Relaxed structures from a DFT study of Si on In's site at the P core of the 90° Shockley partial in InP (F-43m)

They can include metastable forms and reference structures, such as a clean host or a free molecule. Learned potentials proposed many of the starting structures, and made any amorphous part.

The defect in the dipole's cell (In287P288Si, net moment 1 μB), relaxed in r2SCAN:
576
Lattice="20.4103 -20.5032 0.021 22.9027 20.5032 -0.0398 0 0 16.707" pbc="T T T"
P 28.305 -7.263 0.011
In 23.56 -6.393 -0.001
In 30.702 -6.435 0.032
P 30.773 -3.887 0.039
P 8.857 -3.824 0.004
P 23.721 -3.838 -0.004
In 18.939 -2.994 -0.001
P 19.349 -0.456 -0.004
P 3.557 -0.443 0.038
P 26.494 -0.421 -0.01
In 8.183 0.418 0.034
P 22.065 2.99 -0.004
P 29.325 2.957 0
In 31.823 3.685 0.048
In 17.377 3.901 -0.005
In 24.489 3.86 -0.003
P 31.879 6.293 0.004
P 17.44 6.443 0
P 24.598 6.419 -0.007
In 19.834 7.284 -0.009
In 27.02 7.265 -0.003
P 12.648 9.801 -0.02
P 19.841 9.835 -0.011
P 27.053 9.828 -0.017
In 15.033 10.662 0.003
In 22.238 10.695 -0.023
In 29.478 10.667 -0.014
P 14.988 13.216 0.028
P 29.445 13.235 -0.033
In 33.154 -3.082 0.182
In 14.552 0.599 0.186
P 33.876 -0.628 0.787
In 12.033 0.602 1.482
P 35.948 -0.629 1.68
P 12.755 -3.732 1.928
In 12.676 -6.317 2.021
P 29.954 -0.476 2.033
In 40.893 0.451 2.014
P 11.423 3.047 2.012
In 35.525 3.712 2.047
In 6.752 3.9 2.026
P 35.501 6.311 2.048
In 9.062 7.288 2.028
In 20.967 14.09 2.049
P 20.819 16.644 2.012
In 23.213 17.506 2.019
P 22.882 20.057 2.026
P 17.632 -17.507 2.06
In 20.038 -16.646 2.074
P 19.916 -14.093 2.078
P 27.083 -14.059 2.063
In 15.023 -13.277 2.08
In 22.32 -13.238 2.082
P 15.038 -10.695 2.08
P 22.29 -10.682 2.083
P 29.448 -10.678 2.078
In 31.858 -9.9 2.088
In 10.217 -9.786 2.094
In 17.465 -9.831 2.085
In 24.688 -9.815 2.088
P 31.848 -7.369 2.095
P 17.524 -7.263 2.094
P 24.726 -7.263 2.089
P 10.236 -7.194 2.087
In 19.952 -6.409 2.09
In 27.125 -6.41 2.093
P 27.231 -3.858 2.087
P 5.222 -3.825 2.088
P 20.11 -3.849 2.099
In 36.498 -3.127 2.051
In 22.541 -2.974 2.084
In 29.625 -3.016 2.113
In 7.645 -2.931 2.128
In 15.283 -2.947 2.059
P 15.879 -0.448 2.118
P 22.886 -0.427 2.095
In 4.785 0.431 2.114
In 18.264 0.431 2.106
In 25.311 0.457 2.062
P 4.394 2.976 2.058
P 18.5 2.984 2.085
P 25.684 2.999 2.089
In 28.144 3.835 2.094
In 20.899 3.855 2.089
In 13.786 3.952 2.051
P 21.003 6.413 2.083
P 28.233 6.401 2.086
P 13.84 6.482 2.08
In 30.681 7.205 2.095
In 16.244 7.279 2.082
In 23.407 7.28 2.082
P 16.238 9.826 2.086
P 23.435 9.841 2.071
P 30.71 9.796 2.072
In 18.633 10.672 2.074
In 25.848 10.697 2.069
P 18.579 13.223 2.057
P 25.811 13.26 2.054
In 28.231 14.115 2.058
In 34.226 -6.538 2.189
P 7.244 -0.387 2.244
P 33.018 2.85 2.2
P 34.157 -4.008 2.315
In 32.297 0.378 2.552
P 12.323 -0.432 3.871
In 37.102 0.427 3.897
P 39.589 -0.433 4.01
P 13.868 -7.191 4.144
In 11.639 -2.907 4.085
In 1.155 0.435 4.137
In 28.818 0.423 4.097
P 14.921 2.98 4.123
P 36.853 2.968 4.105
P 7.88 3.104 4.136
In 39.291 3.834 4.1
In 10.266 3.952 4.112
P 10.256 6.488 4.119
In 34.306 7.226 4.142
P 22.17 13.239 4.141
P 29.512 13.3 4.14
In 24.574 14.093 4.139
P 24.427 16.648 4.119
In 19.634 17.529 4.096
P 21.232 -17.52 4.163
In 23.627 -16.656 4.17
P 16.279 -14.108 4.16
P 23.508 -14.104 4.171
In 18.697 -13.25 4.165
In 25.9 -13.246 4.168
P 11.423 -10.688 4.178
P 18.681 -10.689 4.169
P 25.855 -10.697 4.174
In 28.25 -9.868 4.17
In 13.837 -9.779 4.16
In 21.094 -9.831 4.172
P 21.147 -7.272 4.176
P 28.249 -7.33 4.18
In 30.661 -6.594 4.185
In 16.32 -6.374 4.179
In 23.552 -6.401 4.176
In 9.033 -6.26 4.178
P 30.639 -4.076 4.174
P 37.697 -3.899 4.152
P 16.441 -3.808 4.191
P 23.694 -3.847 4.18
P 9.066 -3.648 4.185
In 3.933 -3.001 4.165
In 18.915 -2.976 4.187
In 26.099 -2.979 4.176
P 3.561 -0.453 4.164
P 19.326 -0.437 4.244
P 26.424 -0.433 4.173
In 14.72 0.412 4.203
In 21.755 0.44 4.209
P 29.345 2.948 4.197
P 22.073 2.989 4.179
In 17.312 3.842 4.164
In 24.493 3.864 4.176
P 31.879 6.335 4.214
P 17.404 6.401 4.171
P 24.61 6.427 4.169
In 12.654 7.295 4.168
In 19.803 7.257 4.168
In 27.033 7.285 4.168
P 12.643 9.829 4.174
P 19.823 9.814 4.161
P 27.078 9.854 4.156
In 15.053 10.616 4.193
In 22.221 10.681 4.157
In 29.508 10.712 4.153
P 15.032 13.151 4.228
In 17.396 14.052 4.155
In 31.848 3.75 4.286
In 32.934 -3.138 4.427
In 8.354 0.591 4.364
P 32.249 -0.651 5.051
In 10.866 0.597 5.667
P 30.208 -0.624 5.984
P 36.184 -0.504 6.035
In 40.827 0.433 6.112
P 17.604 -17.519 6.235
In 20.019 -16.662 6.248
P 15.06 -10.66 6.244
P 5.203 -3.852 6.244
In 29.602 -3.112 6.247
In 36.509 -3.05 6.231
P 4.386 2.985 6.245
P 11.429 3.047 6.177
In 35.644 3.837 6.241
In 13.82 3.873 6.222
P 13.833 6.424 6.242
P 35.561 6.399 6.229
In 9.065 7.285 6.222
P 23.431 9.833 6.245
In 25.845 10.684 6.243
P 18.588 13.209 6.241
P 25.802 13.245 6.226
In 20.969 14.1 6.226
In 28.221 14.093 6.222
P 20.816 16.657 6.202
In 23.209 17.521 6.207
P 22.862 20.073 6.171
P 19.905 -14.104 6.257
P 27.084 -14.063 6.27
In 15.074 -13.229 6.251
In 22.311 -13.248 6.261
P 22.282 -10.69 6.264
P 29.45 -10.676 6.262
In 31.854 -9.874 6.288
In 10.22 -9.782 6.266
In 17.486 -9.817 6.257
In 24.68 -9.823 6.26
P 17.541 -7.256 6.254
P 24.716 -7.271 6.268
P 31.847 -7.337 6.297
P 10.236 -7.192 6.266
In 34.242 -6.538 6.33
In 19.967 -6.404 6.266
In 27.118 -6.438 6.27
In 12.676 -6.316 6.256
P 27.207 -3.887 6.278
P 20.126 -3.847 6.268
P 12.747 -3.726 6.265
In 22.558 -2.977 6.283
In 7.618 -2.944 6.251
In 15.256 -2.927 6.303
P 7.022 -0.445 6.309
P 22.939 -0.434 6.285
In 4.644 0.432 6.281
In 18.118 0.435 6.325
In 25.351 0.46 6.289
P 18.476 2.98 6.259
P 25.684 3.005 6.27
In 20.885 3.846 6.261
In 6.756 3.894 6.253
In 28.13 3.851 6.258
P 20.995 6.407 6.257
P 28.23 6.413 6.261
In 30.669 7.245 6.285
In 16.231 7.254 6.264
In 23.402 7.272 6.254
P 16.241 9.8 6.283
P 30.705 9.824 6.252
In 18.633 10.658 6.251
P 34.198 -4.002 6.439
P 15.651 -0.384 6.423
P 33.227 2.932 6.374
In 33.896 0.455 6.652
P 10.577 -0.448 8.046
In 37.379 0.397 8.098
P 39.766 -0.452 8.246
P 21.221 -17.521 8.34
P 16.285 -14.095 8.343
P 23.513 -14.096 8.35
In 18.703 -13.239 8.349
In 25.894 -13.196 8.344
P 25.877 -10.648 8.35
In 13.847 -9.812 8.342
In 28.279 -9.808 8.346
P 13.903 -7.237 8.321
In 16.345 -6.403 8.349
P 37.654 -3.921 8.343
P 16.497 -3.846 8.349
In 3.963 -2.986 8.341
In 11.278 -2.927 8.257
P 26.653 -0.427 8.295
In 1.115 0.429 8.335
In 29.141 0.431 8.263
P 36.882 2.928 8.307
P 7.933 2.987 8.319
P 29.395 2.974 8.32
P 14.988 3.11 8.338
In 39.29 3.847 8.3
In 10.289 3.908 8.277
In 17.373 3.903 8.35
P 24.598 6.42 8.348
P 10.254 6.452 8.304
In 34.309 7.234 8.327
In 12.654 7.263 8.329
In 19.83 7.288 8.345
P 12.645 9.803 8.345
P 19.839 9.839 8.343
P 27.053 9.824 8.337
In 22.236 10.699 8.332
In 29.477 10.671 8.343
P 29.444 13.238 8.321
P 22.182 13.256 8.317
In 17.392 14.039 8.327
In 24.587 14.106 8.315
P 24.452 16.663 8.293
In 19.611 17.494 8.302
In 23.615 -16.654 8.35
P 11.422 -10.681 8.359
P 18.685 -10.676 8.351
In 21.1 -9.819 8.354
P 21.157 -7.257 8.359
P 28.309 -7.256 8.36
In 8.956 -6.384 8.357
In 23.569 -6.389 8.364
In 30.709 -6.425 8.374
P 30.791 -3.863 8.375
P 8.856 -3.822 8.357
P 23.743 -3.83 8.375
In 18.948 -2.989 8.363
In 26.167 -2.96 8.392
P 19.365 -0.451 8.361
P 3.55 -0.443 8.398
In 8.184 0.418 8.389
In 21.783 0.441 8.368
P 22.068 2.992 8.353
In 31.884 3.746 8.436
In 24.49 3.863 8.357
P 31.89 6.335 8.366
P 17.437 6.445 8.352
In 27.023 7.26 8.354
In 15.043 10.63 8.372
P 15.009 13.177 8.412
In 14.548 0.601 8.542
In 33.192 -3.092 8.6
P 33.992 -0.639 9.014
In 12.028 0.603 9.841
P 36.008 -0.623 9.997
P 12.754 -3.731 10.282
P 17.624 -17.509 10.421
In 20.032 -16.647 10.432
P 19.918 -14.092 10.436
P 27.084 -14.053 10.419
In 15.027 -13.281 10.434
In 22.322 -13.232 10.438
P 15.043 -10.697 10.435
P 22.301 -10.674 10.44
P 29.445 -10.667 10.434
In 31.851 -9.885 10.448
In 17.469 -9.829 10.441
In 24.7 -9.803 10.444
P 17.533 -7.259 10.45
P 10.236 -7.194 10.442
P 24.753 -7.248 10.449
In 19.963 -6.402 10.45
In 12.676 -6.317 10.377
P 5.222 -3.823 10.442
In 15.28 -2.946 10.413
P 22.988 -0.422 10.442
In 25.459 0.44 10.42
In 40.846 0.445 10.375
P 4.395 2.98 10.414
P 11.421 3.047 10.367
P 18.499 2.988 10.438
P 25.709 2.994 10.43
In 35.529 3.69 10.399
In 28.17 3.804 10.445
In 6.753 3.904 10.38
In 20.898 3.86 10.442
In 13.784 3.952 10.406
P 35.51 6.297 10.398
P 21.001 6.417 10.435
P 28.245 6.38 10.431
P 13.84 6.481 10.435
In 9.062 7.296 10.385
In 16.248 7.267 10.442
In 23.406 7.283 10.436
P 23.436 9.843 10.424
P 30.709 9.804 10.429
In 18.637 10.67 10.434
In 25.849 10.696 10.423
P 18.586 13.221 10.424
P 25.812 13.259 10.407
In 20.972 14.092 10.409
In 28.23 14.116 10.413
P 20.831 16.646 10.384
In 23.219 17.513 10.381
P 22.851 20.061 10.38
In 10.219 -9.786 10.455
P 31.829 -7.347 10.458
In 34.219 -6.578 10.549
In 27.154 -6.388 10.451
P 20.13 -3.841 10.459
P 27.33 -3.836 10.484
In 36.469 -3.115 10.458
In 22.565 -2.962 10.457
In 29.743 -2.987 10.502
In 7.645 -2.93 10.481
P 30.062 -0.451 10.453
P 15.876 -0.447 10.472
In 4.782 0.434 10.471
In 18.26 0.435 10.46
In 30.683 7.216 10.462
P 16.248 9.809 10.454
P 7.242 -0.386 10.598
P 33.037 2.822 10.555
P 34.108 -4.037 10.799
In 32.464 0.293 10.808
P 12.319 -0.434 12.228
In 37.014 0.383 12.33
In 11.635 -2.909 12.439
P 39.548 -0.433 12.381
P 21.235 -17.513 12.518
In 23.63 -16.645 12.524
P 16.272 -14.12 12.517
P 23.52 -14.089 12.525
In 18.691 -13.253 12.522
In 25.912 -13.219 12.523
P 11.426 -10.704 12.532
P 18.685 -10.69 12.523
P 25.886 -10.663 12.529
In 13.835 -9.787 12.514
In 21.099 -9.826 12.527
In 28.282 -9.807 12.528
P 21.165 -7.265 12.531
P 28.314 -7.254 12.541
P 13.868 -7.197 12.497
In 16.318 -6.376 12.531
In 23.574 -6.386 12.536
In 9.032 -6.261 12.533
P 37.692 -3.892 12.529
P 16.439 -3.808 12.542
P 23.745 -3.832 12.539
P 9.065 -3.649 12.538
In 3.936 -2.997 12.521
In 18.912 -2.972 12.534
P 3.548 -0.45 12.516
P 26.569 -0.419 12.547
In 1.137 0.437 12.49
In 21.782 0.439 12.531
P 36.835 2.94 12.467
P 14.922 2.979 12.476
P 22.081 2.99 12.522
P 7.882 3.107 12.49
In 17.313 3.84 12.52
In 39.268 3.818 12.462
In 24.506 3.857 12.521
In 10.267 3.956 12.466
P 17.408 6.396 12.531
P 24.614 6.421 12.515
P 10.257 6.492 12.473
In 34.311 7.204 12.499
In 12.655 7.299 12.521
In 19.805 7.256 12.524
In 27.039 7.274 12.512
P 12.644 9.834 12.525
P 19.828 9.811 12.518
P 27.08 9.846 12.504
In 22.225 10.681 12.512
In 29.507 10.713 12.511
P 22.175 13.238 12.497
P 29.511 13.3 12.494
In 17.394 14.06 12.515
In 24.577 14.094 12.493
P 24.433 16.65 12.475
In 19.628 17.541 12.456
In 30.722 -6.465 12.56
P 30.928 -3.9 12.593
In 26.161 -2.953 12.562
P 19.343 -0.434 12.582
In 14.716 0.413 12.557
P 29.353 2.957 12.559
In 31.84 3.729 12.635
P 31.885 6.319 12.564
In 15.057 10.609 12.552
P 15.036 13.144 12.587
Si 33.072 -3.156 12.662
P 33.56 -1.01 12.665
In 29.037 0.397 12.667
In 8.354 0.594 12.715
In 10.87 0.599 14.026
In 36.451 -2.961 14.549
In 40.8 0.426 14.476
P 11.431 3.049 14.53
P 22.847 20.076 14.527
P 17.598 -17.52 14.593
In 20.014 -16.661 14.602
P 19.909 -14.101 14.61
P 27.087 -14.057 14.622
In 15.043 -13.262 14.604
In 22.315 -13.239 14.613
P 15.048 -10.685 14.596
P 22.297 -10.678 14.616
P 29.453 -10.665 14.615
In 31.856 -9.865 14.636
In 10.219 -9.791 14.617
In 17.473 -9.83 14.608
In 24.697 -9.8 14.612
P 17.535 -7.266 14.604
P 10.235 -7.198 14.618
P 24.755 -7.244 14.622
In 19.961 -6.408 14.613
In 27.158 -6.378 14.63
In 12.674 -6.32 14.608
P 5.205 -3.852 14.598
P 20.118 -3.851 14.61
P 34.084 -3.923 14.573
P 27.353 -3.829 14.623
P 12.745 -3.73 14.617
In 22.548 -2.976 14.615
In 7.619 -2.945 14.605
P 22.933 -0.435 14.616
P 36.154 -0.434 14.551
In 4.645 0.435 14.626
In 25.351 0.453 14.604
P 4.389 2.989 14.596
P 18.48 2.977 14.61
P 25.684 3.003 14.617
In 35.578 3.74 14.6
In 20.891 3.842 14.607
In 6.758 3.899 14.605
In 13.822 3.872 14.576
In 28.131 3.857 14.625
P 35.535 6.329 14.586
P 13.836 6.423 14.592
P 20.999 6.403 14.609
P 28.228 6.418 14.613
In 30.672 7.232 14.635
In 9.066 7.294 14.573
In 16.233 7.253 14.622
In 23.407 7.267 14.603
P 16.244 9.799 14.641
P 23.434 9.828 14.597
P 30.705 9.815 14.604
In 18.637 10.657 14.605
In 25.848 10.679 14.592
P 18.591 13.207 14.593
P 25.805 13.241 14.578
In 20.97 14.102 14.58
In 28.221 14.093 14.576
P 20.82 16.658 14.551
In 23.211 17.525 14.559
P 31.845 -7.328 14.655
In 34.22 -6.488 14.651
In 15.252 -2.928 14.653
In 29.743 -2.872 14.653
P 7.024 -0.444 14.658
P 30.378 -0.426 14.674
In 18.12 0.433 14.663
P 33.154 2.798 14.701
P 15.653 -0.386 14.771
In 33.579 0.23 14.913
P 10.574 -0.45 16.4
In 37.386 0.426 16.537
P 37.629 -3.915 16.626
In 11.278 -2.928 16.611
P 39.768 -0.449 16.634
In 28.946 0.406 16.569
In 10.29 3.909 16.63
P 24.454 16.661 16.643
In 19.591 17.497 16.634
P 21.223 -17.521 16.69
In 23.616 -16.654 16.701
P 16.281 -14.089 16.697
P 23.513 -14.096 16.701
In 18.7 -13.237 16.699
In 25.894 -13.196 16.696
P 11.416 -10.698 16.709
P 18.681 -10.676 16.701
P 25.876 -10.65 16.703
In 13.839 -9.822 16.69
In 21.096 -9.821 16.702
In 28.277 -9.811 16.702
P 21.149 -7.262 16.706
P 13.897 -7.246 16.672
In 8.956 -6.385 16.708
In 16.338 -6.409 16.698
P 16.489 -3.851 16.698
In 3.964 -2.986 16.693
In 26.137 -2.959 16.683
In 1.124 0.428 16.678
In 21.76 0.442 16.692
P 36.876 2.948 16.683
P 7.934 2.987 16.671
P 14.991 3.109 16.69
In 39.285 3.856 16.653
P 10.256 6.452 16.653
In 34.293 7.212 16.669
In 12.658 7.262 16.678
P 22.183 13.253 16.669
In 17.382 14.047 16.667
In 24.588 14.104 16.666
